Relaxed surfaces of Sr3Ti2O7 (I4/mmm)

Miller indices refer to the conventional cell with roughly a = 3.9 Å, c = 20.4 Å. A slab's termination, or an adsorbate's site, needn't be the most stable one. Unless it was free, the lattice is the bulk crystal's, which may come from another functional.

A (110) slab (28 O, 12 Sr and 8 Ti atoms), relaxed in r2SCAN+rVV10:
48
Lattice="5.5021 0 0 -2.751 10.144 0 0 0 26.4041" pbc="T T F"
O 4.44 2.01 8.014
O -1.689 8.134 8.014
O 2.751 0 8.921
Sr 0 0 9.045
Ti 3.039 1.951 9.085
Sr 0.081 3.831 9.139
Sr 2.67 6.313 9.139
Ti -0.288 8.193 9.085
O 2.641 3.835 9.153
O 0.11 6.309 9.153
O 1.196 1.861 10.269
O 1.555 8.283 10.269
O 3.975 1.881 10.646
O -1.224 8.263 10.646
Ti 0.116 1.958 11.797
Sr 2.802 3.742 11.841
O -0.011 3.929 11.755
O 2.762 6.215 11.755
Sr -0.051 6.402 11.841
Ti 2.635 8.186 11.797
O 0 0 11.911
Sr 2.751 0 11.861
O 1.496 1.991 13.067
O 1.255 8.153 13.067
O 4.247 1.991 13.337
O -1.496 8.153 13.337
Sr 0 0 14.544
O 2.751 0 14.493
Ti 2.867 1.958 14.607
Sr 0.051 3.742 14.563
O 2.74 3.929 14.649
O 0.011 6.215 14.649
Sr 2.7 6.402 14.563
Ti -0.116 8.186 14.607
O 1.224 1.881 15.759
O 1.527 8.263 15.759
O 3.947 1.861 16.135
O -1.196 8.283 16.135
Ti 0.288 1.951 17.319
O -0.11 3.835 17.251
Sr 2.832 3.831 17.265
Sr -0.081 6.313 17.265
O 2.861 6.309 17.251
Ti 2.463 8.193 17.319
Sr 2.751 0 17.359
O 0 0 17.483
O 1.689 2.01 18.39
O 1.062 8.134 18.39
